Relaxed structures from a DFT study of these cases:
- W on In's site with added H near the interface of amorphous Al2O3 on bixbyite In2O3(001)
- W on In's site near the interface of amorphous Al2O3 on bixbyite In2O3(001)

They can include metastable forms and reference structures, such as a clean host or a free molecule. Learned potentials proposed many of the starting structures, and made any amorphous part.

A periodic cell (Al44HIn47O138W, charge +3, net moment 1 μB), relaxed in r2SCAN:
231
Lattice="10.1571 0 0 0 10.1571 0 0 0 26.5713" pbc="T T T"
O 6.704 4.113 0.068
O 2.133 4.553 0.161
O 3.924 9.354 0.318
In 2.658 7.714 0.931
In 0.19 4.957 0.962
In 2.764 2.765 1.145
In 5.308 5.406 1.15
In 0.228 9.786 1.054
In 7.969 2.701 1.156
In 7.626 7.724 1.166
In 5.298 0.502 1.274
O 9.34 1.21 2.093
O 1.229 6.396 2.107
O 4.264 3.984 2.183
O 6.346 9.08 2.166
O 4.01 6.755 2.31
O 1.739 9.123 2.407
O 3.692 1.303 2.524
O 8.845 4.143 2.473
O 6.765 6.294 2.496
O 9.095 8.634 2.487
O 6.56 1.709 2.619
O 1.443 3.603 2.588
In 2.7 5.206 3.274
In 7.86 0.096 3.356
In 10.071 2.659 3.628
In 0.52 7.72 3.625
In 4.948 2.661 3.719
In 5.521 7.715 3.653
In 2.702 0.129 3.953
In 7.823 5.216 3.995
O 1.418 1.687 4.817
O 6.47 3.682 4.784
O 9.142 6.781 4.787
O 4.035 8.721 4.753
O 8.867 1.254 4.873
O 3.689 4.124 4.884
O 1.765 6.314 4.856
O 6.788 9.136 4.891
O 9.255 4.003 5.232
O 6.355 6.417 5.247
O 1.29 9.064 5.205
O 4.15 1.353 5.253
In 7.826 2.71 6.106
In 0.245 0.445 6.185
In 2.718 2.706 6.221
In 5.232 4.887 6.222
In 0.186 5.558 6.193
In 2.725 7.728 6.183
In 7.792 7.752 6.161
In 5.203 9.995 6.223
O 6.913 0.971 6.865
O 1.228 4.008 7.223
O 4.166 6.457 7.205
O 9.163 9.142 7.195
O 6.793 3.943 7.536
O 8.707 6.347 7.529
O 3.687 9.136 7.547
O 1.709 1.277 7.579
O 1.346 6.798 7.615
O 3.965 3.762 7.67
H 4.776 1.258 7.816
O 9.121 1.474 7.888
O 6.586 8.914 7.869
W 7.821 0.171 8.361
In 2.662 5.266 8.449
In 9.972 7.723 8.746
In 0.546 2.711 8.822
In 5.406 2.684 8.791
In 4.851 7.784 8.8
In 7.736 5.189 9.046
In 2.741 0.202 9.09
O 6.982 1.182 9.635
O 9.097 3.656 9.849
O 6.403 6.775 9.808
O 8.615 9.274 9.754
O 1.266 8.788 9.87
O 1.697 4.155 10.016
O 3.611 6.389 9.978
O 4.013 1.739 10.141
O 6.323 3.993 10.262
O 9.156 6.445 10.296
O 4.038 9.145 10.33
O 1.28 1.374 10.361
In 7.781 2.754 11.3
In 0.115 4.906 11.324
In 5.221 5.59 11.297
In 7.689 7.745 11.284
In 2.629 7.814 11.309
In 0.164 10.031 11.331
In 2.635 2.716 11.436
In 4.992 0.462 11.538
O 4.121 4.056 12.211
O 6.276 9.124 12.189
O 9.155 1.388 12.337
O 1.203 6.455 12.335
O 6.377 1.793 12.523
O 9.086 8.769 12.532
O 8.731 4.139 12.647
O 6.775 6.341 12.598
O 4.007 6.897 12.682
O 1.681 9.219 12.67
O 1.323 3.693 12.792
O 3.565 1.338 12.954
In 7.663 0.139 13.401
In 2.707 5.317 13.428
In 0.384 7.764 13.814
In 4.919 2.796 13.875
In 9.965 2.76 13.968
In 5.472 7.74 13.969
In 7.865 5.335 14.188
In 2.502 0.086 14.361
O 3.851 4.335 14.844
O 6.967 8.971 14.837
O 8.902 7.028 14.864
O 4.141 9.078 15.009
O 5.791 1.267 15.138
O 1.031 1.469 15.126
O 6.697 3.59 15.058
O 8.653 1.152 15.164
O 2.084 6.34 15.243
O 6.105 6.164 15.264
O 9.331 4.205 15.373
O 1.051 8.965 15.433
Al 7.233 2.021 15.78
Al 7.974 8.111 15.941
Al 4.755 0.205 16.068
Al 10.101 0.219 16.125
O 3.317 1.211 16.3
Al 5.992 4.74 16.256
Al 3.068 4.977 16.318
O 1.608 3.93 16.451
Al 1.684 7.34 16.691
Al 1.885 2.143 16.787
Al 0.047 4.803 16.779
O 9.087 9.1 16.927
O 4.614 4.102 17.161
O 0.131 6.538 17.243
O 7.019 7.634 17.337
O 7.449 4.882 17.37
O 7.301 2.109 17.537
O 5.634 9.988 17.512
O 0.579 1.129 17.565
O 2.992 6.247 17.605
O 1.408 8.576 17.986
Al 9.808 8.145 18.347
Al 7.996 3.501 18.436
O 9.766 3.983 18.39
Al 7.445 6.316 18.382
O 2.396 2.832 18.532
Al 5.851 8.431 18.48
Al 4.124 3.237 18.608
Al 6.508 0.876 18.702
O 4.159 8.223 18.938
O 5.936 6.52 19.24
Al 0.704 0.73 19.303
Al 3.759 6.425 19.305
Al 2.551 8.771 19.293
O 4.983 1.837 19.377
O 8.746 6.964 19.433
Al 1.069 3.601 19.49
O 6.808 9.437 19.572
O 9.712 9.528 19.63
O 6.885 3.961 19.711
O 4.176 4.596 19.716
O 2.404 0.294 19.776
O 7.687 1.484 20.006
O 2.164 7.265 20.119
O 0.256 2.195 20.239
Al 5.869 5.306 20.608
O 1.792 4.723 20.66
Al 8.202 9.886 20.651
Al 3.912 1.015 20.764
Al 6.481 2.585 20.902
O 4.358 6.362 21.198
Al 8.463 6.819 21.238
Al 1.507 6.322 21.446
O 3.073 2.43 21.54
Al 3.596 4.226 21.496
O 5.544 1.214 21.714
Al 9.295 2.309 21.666
O 5.412 3.939 21.789
O 7.183 5.758 21.757
O 7.868 8.419 21.792
O 3.708 9.496 21.761
O 9.117 0.567 22.048
O 9.953 6.159 21.964
O 7.769 3.029 22.068
Al 3.963 7.746 22.181
O 0.195 3.39 22.646
O 2.328 7.301 22.745
Al 1.892 2.797 22.933
O 1.457 0.924 22.977
Al 6.838 4.231 23.074
O 2.815 4.463 23.092
Al 2.911 10.135 23.193
Al 6.971 8.335 23.338
Al 10.121 0.046 23.4
Al 9.882 4.981 23.39
Al 5.71 1.167 23.45
O 5.223 7.831 23.482
O 0.066 8.534 23.947
O 6.897 10.034 24.004
O 4.103 0.874 24.128
O 6.186 2.706 24.131
O 8.32 4.709 24.133
O 5.916 5.344 24.26
O 0.855 5.814 24.512
O 7.87 7.332 24.458
Al 1.718 7.606 24.472
O 2.531 9.234 24.615
O 1.757 2.984 24.713
O 9.489 1.019 24.808
Al 2.472 4.774 24.943
Al 4.912 6.682 24.867
O 3.183 6.685 25.28
Al 7.906 0.383 25.391
Al 7.435 5.702 25.361
Al 9.398 7.757 25.387
Al 0.51 2.151 25.593
O 4.302 4.41 25.603
Al 3.252 0.363 25.736
Al 5.526 3.035 25.714
O 6.031 6.814 26.308
O 0.877 8.008 26.298
O 8.577 9.158 26.328
O 6.896 1.333 26.447
O 4.292 1.884 26.465
O 8.8 6.321 26.542
O 1.626 1.054 26.553
O 9.684 3.197 26.563

A periodic cell (Al44HIn47O138W, charge +3, net moment 1 μB), relaxed in r2SCAN:
231
Lattice="10.1571 0 0 0 10.1571 0 0 0 26.5713" pbc="T T T"
O 6.695 4.101 0.062
O 2.119 4.544 0.17
O 3.889 9.345 0.327
In 2.633 7.702 0.938
In 0.174 4.945 0.971
In 5.285 5.381 1.138
In 0.211 9.778 1.054
In 7.949 2.695 1.153
In 2.739 2.754 1.163
In 7.611 7.701 1.159
In 5.26 0.491 1.281
O 9.32 1.207 2.095
O 1.205 6.389 2.114
O 6.321 9.061 2.136
O 4.246 3.967 2.199
O 3.988 6.734 2.297
O 1.71 9.116 2.426
O 8.815 4.128 2.482
O 6.749 6.265 2.486
O 9.076 8.623 2.475
O 3.661 1.289 2.555
O 6.521 1.705 2.6
O 1.409 3.591 2.603
In 7.835 0.095 3.316
In 2.676 5.194 3.28
In 0.494 7.716 3.632
In 5.496 7.693 3.619
In 4.925 2.64 3.742
In 10.015 2.66 3.655
In 2.644 0.124 3.982
In 7.788 5.178 4.013
O 3.998 8.69 4.733
O 1.352 1.677 4.833
O 6.45 3.626 4.833
O 9.121 6.767 4.782
O 6.781 9.153 4.835
O 8.751 1.243 4.884
O 3.662 4.11 4.892
O 1.75 6.322 4.857
O 6.326 6.403 5.21
O 4.11 1.32 5.293
O 9.219 3.99 5.261
O 1.224 9.069 5.254
In 7.777 7.732 6.134
In 5.224 9.925 6.142
In 0.144 0.468 6.218
In 2.687 2.689 6.218
In 7.792 2.672 6.215
In 5.223 4.876 6.217
In 0.184 5.546 6.19
In 2.7 7.739 6.197
O 1.266 4.02 7.211
O 4.145 6.441 7.205
O 6.399 1.208 7.251
O 9.048 9.201 7.295
O 6.82 4.082 7.547
O 8.753 6.363 7.525
O 3.703 9.203 7.543
O 1.666 1.274 7.586
O 1.363 6.804 7.628
O 6.572 8.768 7.598
O 9.005 1.565 7.713
O 4.04 3.641 7.666
In 2.712 5.234 8.43
W 7.651 0.123 8.473
In 9.97 7.737 8.72
In 0.474 2.709 8.776
In 5.603 2.756 8.805
In 4.872 7.831 8.775
In 2.674 0.182 9.086
In 7.763 5.28 9.074
H 6.16 9.961 9.281
O 7.304 1.568 9.662
O 6.411 6.863 9.826
O 8.441 9.348 9.832
O 4.132 1.711 9.943
O 9.161 3.771 9.851
O 1.179 8.829 9.884
O 1.739 4.141 9.975
O 3.618 6.413 9.956
O 6.381 4.113 10.31
O 9.173 6.53 10.316
O 3.965 9.15 10.338
O 1.302 1.401 10.353
In 2.704 2.736 11.344
In 7.838 2.822 11.32
In 0.164 4.935 11.298
In 5.226 5.644 11.293
In 2.615 7.811 11.304
In 7.689 7.769 11.342
In 0.191 10.093 11.398
In 5.039 0.468 11.453
O 4.146 4.061 12.174
O 6.263 9.143 12.216
O 1.214 6.473 12.337
O 9.189 1.434 12.384
O 6.392 1.812 12.491
O 6.774 6.362 12.626
O 9.095 8.816 12.557
O 1.369 3.696 12.748
O 8.785 4.197 12.655
O 4.006 6.904 12.681
O 1.694 9.226 12.674
O 3.589 1.343 12.859
In 7.651 0.179 13.419
In 2.72 5.309 13.415
In 4.939 2.796 13.834
In 0.394 7.778 13.824
In 10.014 2.798 13.963
In 5.471 7.752 13.977
In 7.875 5.348 14.199
In 2.526 0.115 14.336
O 3.861 4.321 14.825
O 6.97 8.982 14.842
O 8.911 7.04 14.867
O 6.711 3.601 15.05
O 4.147 9.101 14.998
O 5.818 1.276 15.114
O 1.054 1.482 15.114
O 8.67 1.159 15.178
O 2.103 6.344 15.234
O 6.1 6.172 15.273
O 9.345 4.211 15.379
O 1.074 8.981 15.427
Al 7.253 2.037 15.778
Al 7.981 8.126 15.942
Al 4.775 0.222 16.053
Al 10.114 0.227 16.115
O 3.342 1.237 16.276
Al 5.999 4.741 16.253
Al 3.084 4.98 16.304
O 1.622 3.937 16.445
Al 1.704 7.344 16.687
Al 1.902 2.15 16.779
Al 0.063 4.808 16.783
O 9.104 9.104 16.923
O 4.62 4.104 17.153
O 0.149 6.542 17.241
O 7.027 7.645 17.336
O 7.455 4.888 17.368
O 7.303 2.121 17.536
O 5.641 10.001 17.503
O 0.597 1.133 17.554
O 3.011 6.252 17.593
O 1.42 8.58 17.982
Al 9.82 8.144 18.34
Al 8.002 3.51 18.436
O 9.775 3.987 18.389
Al 7.444 6.322 18.379
O 2.404 2.833 18.528
Al 5.854 8.443 18.471
Al 4.131 3.241 18.604
Al 6.514 0.884 18.698
O 4.166 8.232 18.935
O 5.931 6.518 19.232
Al 0.71 0.73 19.294
Al 3.776 6.428 19.297
Al 2.557 8.771 19.292
O 4.988 1.841 19.375
O 8.749 6.964 19.427
Al 1.075 3.597 19.49
O 6.811 9.443 19.566
O 9.718 9.528 19.623
O 6.889 3.963 19.71
O 4.178 4.597 19.714
O 2.409 0.296 19.771
O 7.692 1.487 20.004
O 2.17 7.262 20.113
O 0.259 2.191 20.232
Al 5.869 5.305 20.607
Al 8.207 9.884 20.646
O 1.795 4.719 20.661
Al 3.91 1.015 20.761
Al 6.479 2.584 20.899
O 4.363 6.363 21.195
Al 8.463 6.817 21.233
Al 1.505 6.321 21.437
O 3.069 2.426 21.539
Al 3.594 4.221 21.496
O 5.54 1.21 21.709
Al 9.291 2.305 21.658
O 5.41 3.936 21.785
O 7.182 5.759 21.754
O 7.867 8.417 21.786
O 3.703 9.493 21.76
O 9.116 0.564 22.043
O 9.953 6.155 21.958
O 7.765 3.024 22.067
Al 3.959 7.743 22.178
O 0.192 3.387 22.639
O 2.324 7.294 22.74
Al 1.887 2.793 22.934
O 1.452 0.921 22.98
Al 6.83 4.221 23.075
O 2.816 4.452 23.097
Al 2.905 10.129 23.192
Al 6.967 8.328 23.332
Al 10.113 0.043 23.4
Al 5.701 1.159 23.445
Al 9.876 4.976 23.384
O 5.218 7.827 23.479
O 0.059 8.529 23.946
O 6.89 10.027 23.997
O 4.095 0.867 24.132
O 6.175 2.698 24.126
O 8.314 4.702 24.129
O 5.906 5.336 24.257
O 0.848 5.809 24.508
O 7.861 7.326 24.455
Al 1.71 7.594 24.467
O 2.524 9.223 24.611
O 1.743 2.98 24.715
O 9.475 1.016 24.807
Al 2.466 4.765 24.949
Al 4.906 6.677 24.861
O 3.177 6.668 25.275
Al 7.891 0.378 25.388
Al 7.424 5.692 25.357
Al 9.387 7.752 25.384
Al 0.494 2.148 25.594
O 4.297 4.384 25.61
Al 3.231 0.354 25.737
Al 5.524 3.003 25.72
O 6.019 6.8 26.305
O 0.866 8.003 26.299
O 8.563 9.154 26.325
O 6.868 1.335 26.432
O 4.266 1.871 26.476
O 8.791 6.311 26.537
O 1.605 1.045 26.556
O 9.667 3.19 26.566

A periodic cell (Al44HIn47O138W, charge +3, net moment 1 μB), relaxed in r2SCAN:
231
Lattice="10.1571 0 0 0 10.1571 0 0 0 26.5713" pbc="T T T"
O 9.608 3.142 0.013
O 6.576 3.983 0.131
O 1.976 4.56 0.202
O 3.881 9.398 0.334
In 2.651 7.699 0.858
In 0.083 4.949 0.956
In 0.195 9.781 1.036
In 7.885 2.654 1.131
In 2.712 2.794 1.124
In 5.264 5.362 1.099
In 7.57 7.712 1.106
In 5.273 0.521 1.247
O 1.162 6.385 2.11
O 9.309 1.19 2.151
O 4.193 4 2.21
O 6.299 9.06 2.185
O 3.965 6.739 2.254
O 1.691 9.109 2.389
O 3.65 1.317 2.517
O 8.771 4.116 2.469
O 6.729 6.272 2.466
O 9.033 8.62 2.476
O 1.41 3.566 2.637
O 6.498 1.696 2.664
In 2.633 5.207 3.234
In 7.815 0.09 3.319
In 9.992 2.665 3.611
In 0.477 7.716 3.584
In 5.455 7.657 3.563
In 4.888 2.673 3.707
In 2.597 0.149 3.885
In 7.783 5.223 3.968
O 3.963 8.686 4.658
O 1.306 1.666 4.822
O 6.418 3.68 4.827
O 9.109 6.788 4.78
O 3.629 4.137 4.896
O 1.742 6.324 4.852
O 8.698 1.262 4.96
O 6.794 9.196 4.959
O 9.226 4.028 5.227
O 6.312 6.454 5.225
O 1.237 9.06 5.207
O 4.05 1.359 5.262
In 5.124 9.919 5.981
In 0.139 0.418 6.155
In 2.617 2.722 6.178
In 7.806 2.793 6.15
In 5.18 4.912 6.187
In 0.181 5.575 6.164
In 2.69 7.745 6.159
In 7.794 7.747 6.151
O 1.206 4.026 7.224
O 4.14 6.483 7.211
O 9.118 9.18 7.284
O 5.963 1.179 7.524
O 8.724 6.377 7.529
O 3.755 9.242 7.522
O 1.546 1.267 7.593
O 6.784 4.04 7.566
O 1.363 6.815 7.613
O 3.957 3.703 7.658
O 8.717 1.52 7.779
O 6.621 8.951 7.919
H 5.303 0.71 8.069
In 2.664 5.269 8.441
W 7.743 0.125 8.557
In 10 7.732 8.737
In 0.52 2.739 8.828
In 4.827 7.791 8.812
In 5.452 2.927 8.891
In 2.635 0.174 9.089
In 7.766 5.27 9.078
O 6.411 6.846 9.846
O 8.66 9.38 9.841
O 6.956 1.157 9.852
O 9.103 3.67 9.852
O 1.248 8.803 9.884
O 4.078 1.73 9.962
O 1.714 4.158 10
O 3.617 6.394 9.985
O 9.168 6.493 10.306
O 4.024 9.173 10.309
O 1.296 1.4 10.375
O 6.396 4.096 10.356
In 0.15 4.938 11.329
In 2.643 7.824 11.331
In 2.681 2.743 11.401
In 7.82 2.784 11.362
In 5.221 5.653 11.352
In 7.711 7.738 11.38
In 0.221 10.061 11.428
In 5.038 0.491 11.491
O 4.137 4.074 12.216
O 6.29 9.147 12.198
O 1.218 6.482 12.314
O 9.186 1.419 12.378
O 6.388 1.823 12.547
O 9.117 8.781 12.569
O 8.763 4.196 12.663
O 6.772 6.361 12.662
O 4.015 6.908 12.717
O 1.751 9.239 12.655
O 1.354 3.723 12.773
O 3.584 1.369 12.889
In 7.678 0.149 13.421
In 2.682 5.352 13.478
In 4.931 2.818 13.871
In 0.445 7.753 13.898
In 9.992 2.82 13.971
In 5.454 7.756 14.034
In 7.877 5.362 14.229
In 2.483 0.163 14.359
O 3.829 4.346 14.863
O 8.898 7.048 14.896
O 6.962 8.991 14.859
O 4.119 9.117 15.005
O 5.781 1.293 15.141
O 6.716 3.605 15.07
O 1.934 6.556 15.125
O 8.648 1.181 15.171
O 1.051 1.62 15.158
O 6.075 6.148 15.307
O 0.915 9.22 15.284
O 9.343 4.225 15.393
Al 7.227 2.031 15.788
Al 7.997 8.149 15.956
Al 4.749 0.225 16.071
Al 10.061 0.295 16.116
O 3.321 1.24 16.299
Al 6.065 4.733 16.31
Al 3.2 4.782 16.441
O 1.629 3.966 16.477
Al 1.878 2.151 16.795
Al 0.041 4.78 16.818
Al 1.755 7.176 16.78
O 9.1 9.124 16.951
O 4.699 3.996 17.187
O 0.165 6.496 17.292
O 7.042 7.621 17.329
O 7.514 4.871 17.403
O 7.32 2.102 17.539
O 5.66 9.993 17.491
O 0.586 1.139 17.58
O 3.081 6.164 17.56
O 1.469 8.541 17.906
Al 9.848 8.155 18.332
O 9.797 3.95 18.419
Al 7.482 6.322 18.395
Al 5.88 8.436 18.446
O 2.433 2.838 18.527
Al 8.031 3.462 18.473
Al 6.54 0.86 18.702
Al 4.173 3.179 18.667
O 4.193 8.199 18.878
O 5.942 6.47 19.209
Al 2.59 8.754 19.244
Al 0.737 0.721 19.315
Al 3.853 6.41 19.322
O 5.006 1.772 19.391
O 8.777 6.987 19.422
Al 1.111 3.586 19.521
O 6.841 9.418 19.549
O 9.765 9.506 19.631
O 6.885 3.904 19.709
O 4.212 4.57 19.728
O 2.437 0.266 19.755
O 7.72 1.462 19.997
O 2.208 7.236 20.054
O 0.299 2.175 20.249
Al 5.917 5.271 20.613
O 1.841 4.715 20.669
Al 8.229 9.864 20.653
Al 3.954 0.98 20.789
Al 6.523 2.553 20.932
O 4.409 6.366 21.185
Al 8.51 6.832 21.233
Al 1.556 6.331 21.411
O 3.109 2.41 21.537
Al 3.641 4.2 21.525
O 5.583 1.194 21.736
Al 9.354 2.287 21.687
O 7.273 5.715 21.683
O 5.458 3.919 21.797
O 7.858 8.41 21.786
O 3.744 9.482 21.765
O 10.011 6.174 21.933
O 9.153 0.542 22.035
O 7.816 2.986 22.083
Al 4.019 7.727 22.212
O 0.255 3.395 22.616
O 2.367 7.296 22.715
O 1.476 0.929 22.963
Al 1.934 2.79 22.959
Al 6.925 4.217 23.081
O 2.865 4.434 23.122
Al 2.927 10.131 23.186
Al 6.937 8.304 23.343
Al 10.15 0.032 23.398
Al 9.959 4.989 23.356
Al 5.721 1.164 23.483
O 5.22 7.751 23.522
O 0.118 8.522 23.92
O 6.886 10.009 24.003
O 4.092 0.9 24.116
O 8.433 4.686 24.122
O 6.185 2.703 24.166
O 6.105 5.37 24.155
O 7.954 7.367 24.409
Al 1.75 7.617 24.441
O 0.888 5.842 24.49
O 2.525 9.259 24.611
O 1.731 2.99 24.735
O 9.482 0.993 24.792
Al 4.871 6.392 24.877
Al 2.448 4.784 25.027
Al 7.499 5.784 25.226
O 3.152 6.753 25.318
Al 7.912 0.32 25.387
Al 9.455 7.746 25.369
Al 0.467 2.153 25.598
Al 5.348 3.208 25.621
O 4.241 4.598 25.62
Al 3.228 0.394 25.732
O 6.065 6.757 26.268
O 0.876 8.027 26.299
O 8.61 9.109 26.313
O 4.251 1.937 26.431
O 8.8 6.312 26.509
O 1.586 1.06 26.559
O 6.946 1.127 26.558

A periodic cell (Al44HIn47O138W, charge +2), relaxed in r2SCAN:
231
Lattice="10.1571 0 0 0 10.1571 0 0 0 26.5713" pbc="T T T"
O 9.604 3.156 0
O 6.575 4 0.127
O 1.971 4.551 0.191
O 3.889 9.411 0.326
In 2.66 7.71 0.866
In 0.089 4.951 0.966
In 0.203 9.792 1.042
In 7.889 2.662 1.13
In 2.714 2.799 1.131
In 5.28 5.381 1.123
In 7.579 7.717 1.117
In 5.284 0.527 1.242
O 9.314 1.198 2.139
O 1.182 6.394 2.097
O 4.197 4.005 2.199
O 6.307 9.067 2.177
O 3.979 6.755 2.27
O 1.708 9.115 2.382
O 3.663 1.32 2.514
O 8.779 4.118 2.464
O 6.742 6.283 2.479
O 9.047 8.624 2.473
O 1.407 3.582 2.63
O 6.512 1.7 2.654
In 2.646 5.212 3.243
In 7.822 0.089 3.324
In 10.004 2.665 3.622
In 0.489 7.713 3.58
In 5.472 7.68 3.597
In 4.897 2.675 3.701
In 2.645 0.131 3.894
In 7.784 5.202 3.98
O 3.988 8.707 4.701
O 1.358 1.669 4.795
O 6.422 3.673 4.8
O 1.733 6.312 4.848
O 9.122 6.77 4.762
O 8.753 1.232 4.943
O 3.646 4.141 4.889
O 6.769 9.176 4.938
O 9.21 3.993 5.241
O 6.32 6.437 5.231
O 1.252 9.051 5.188
O 4.106 1.367 5.275
In 0.217 0.437 6.147
In 7.754 2.692 6.124
In 7.811 7.753 6.103
In 5.152 9.956 6.09
In 2.658 2.716 6.177
In 5.205 4.888 6.201
In 0.17 5.553 6.172
In 2.687 7.727 6.152
O 6.487 1.04 7.244
O 1.232 4.019 7.217
O 4.112 6.438 7.209
O 9.108 9.234 7.225
O 6.812 3.986 7.545
O 8.711 6.4 7.521
O 3.733 9.209 7.527
O 1.64 1.271 7.572
O 1.353 6.811 7.62
O 4.002 3.65 7.658
O 9.026 1.576 7.86
O 6.685 8.756 8.008
W 7.847 0.278 8.433
In 2.668 5.226 8.431
H 6.956 8.033 8.648
In 9.985 7.747 8.738
In 0.549 2.737 8.824
In 5.514 2.766 8.823
In 4.687 7.757 8.824
In 2.665 0.183 9.088
In 7.778 5.226 9.052
O 7.016 1.279 9.758
O 6.425 6.884 9.752
O 8.563 9.354 9.799
O 9.122 3.682 9.867
O 1.235 8.805 9.906
O 4.084 1.703 9.975
O 1.724 4.15 10.016
O 3.584 6.356 10.014
O 6.375 4.09 10.305
O 9.165 6.481 10.31
O 3.989 9.145 10.345
O 1.3 1.392 10.37
In 7.807 2.795 11.341
In 0.141 4.923 11.33
In 5.228 5.619 11.319
In 7.711 7.758 11.337
In 2.689 2.721 11.394
In 2.609 7.815 11.353
In 0.181 10.072 11.386
In 5.033 0.475 11.482
O 4.148 4.047 12.202
O 6.281 9.139 12.199
O 9.172 1.418 12.376
O 1.204 6.464 12.373
O 6.385 1.813 12.531
O 6.779 6.356 12.617
O 9.099 8.799 12.566
O 8.764 4.173 12.674
O 4.013 6.896 12.703
O 1.686 9.232 12.698
O 1.356 3.689 12.778
O 3.591 1.336 12.899
In 7.657 0.165 13.423
In 2.714 5.303 13.438
In 0.396 7.777 13.849
In 4.936 2.792 13.873
In 10.002 2.783 13.981
In 5.476 7.745 13.992
In 7.878 5.343 14.212
In 2.527 0.11 14.36
O 3.855 4.314 14.844
O 6.977 8.973 14.847
O 8.91 7.036 14.884
O 4.153 9.09 15.018
O 5.821 1.266 15.137
O 1.057 1.485 15.135
O 6.72 3.592 15.074
O 8.677 1.153 15.183
O 6.103 6.154 15.277
O 2.123 6.347 15.256
O 9.355 4.214 15.391
O 1.077 8.986 15.444
Al 7.258 2.025 15.792
Al 7.992 8.129 15.955
Al 4.778 0.213 16.073
Al 10.126 0.228 16.132
O 3.345 1.229 16.291
Al 6.022 4.737 16.28
Al 3.098 4.975 16.326
O 1.631 3.937 16.459
Al 1.726 7.334 16.714
Al 1.911 2.152 16.798
Al 0.073 4.807 16.796
O 9.112 9.108 16.936
O 4.637 4.095 17.165
O 0.166 6.542 17.249
O 7.038 7.635 17.337
O 7.481 4.886 17.382
O 7.324 2.111 17.544
O 5.66 9.992 17.509
O 0.609 1.131 17.571
O 3.027 6.244 17.613
O 1.439 8.582 17.992
Al 8.024 3.497 18.448
O 9.793 3.986 18.401
Al 7.472 6.324 18.391
Al 9.839 8.152 18.354
O 2.422 2.835 18.535
Al 5.872 8.432 18.481
Al 4.151 3.236 18.623
Al 6.527 0.877 18.71
O 4.183 8.229 18.931
O 5.953 6.515 19.231
Al 0.727 0.728 19.311
Al 3.793 6.428 19.319
Al 2.581 8.775 19.305
O 4.997 1.823 19.376
O 8.776 6.983 19.424
Al 1.1 3.602 19.505
O 6.828 9.436 19.568
O 9.733 9.53 19.634
O 6.895 3.939 19.704
O 4.205 4.597 19.723
O 2.426 0.297 19.783
O 7.704 1.479 20.008
O 2.191 7.265 20.11
O 0.277 2.193 20.231
Al 5.902 5.301 20.609
O 1.827 4.732 20.656
Al 8.214 9.883 20.663
Al 3.942 1.016 20.778
Al 6.508 2.583 20.92
O 4.388 6.37 21.195
Al 8.503 6.84 21.237
Al 1.552 6.331 21.447
O 3.101 2.437 21.538
Al 3.633 4.227 21.514
O 5.567 1.219 21.727
Al 9.334 2.303 21.672
O 7.26 5.733 21.691
O 5.449 3.94 21.789
O 7.855 8.419 21.791
O 3.739 9.493 21.764
O 10 6.181 21.947
O 9.143 0.561 22.039
O 7.801 3.005 22.079
Al 4.007 7.739 22.217
O 0.238 3.405 22.607
O 2.363 7.31 22.743
O 1.471 0.94 22.95
Al 1.92 2.807 22.943
Al 6.915 4.237 23.076
O 2.836 4.465 23.104
Al 2.923 10.146 23.184
Al 6.929 8.313 23.346
Al 10.147 0.047 23.395
Al 9.949 4.994 23.366
Al 5.718 1.181 23.475
O 5.212 7.764 23.525
O 0.111 8.538 23.921
O 6.884 10.024 23.995
O 4.092 0.912 24.111
O 8.422 4.694 24.125
O 6.174 2.721 24.158
O 6.101 5.389 24.154
O 7.948 7.378 24.413
O 0.881 5.849 24.496
Al 1.745 7.638 24.462
O 2.517 9.283 24.613
O 1.726 2.998 24.717
O 9.483 1.005 24.791
Al 4.862 6.396 24.886
Al 2.438 4.79 25.023
Al 7.492 5.793 25.234
O 3.148 6.773 25.335
Al 7.913 0.33 25.383
Al 9.448 7.759 25.372
Al 0.469 2.165 25.597
Al 5.343 3.224 25.62
O 4.232 4.609 25.597
Al 3.232 0.411 25.731
O 6.061 6.763 26.272
O 0.877 8.038 26.294
O 8.607 9.122 26.313
O 4.252 1.95 26.427
O 6.943 1.147 26.541
O 8.8 6.321 26.51
O 1.59 1.075 26.556
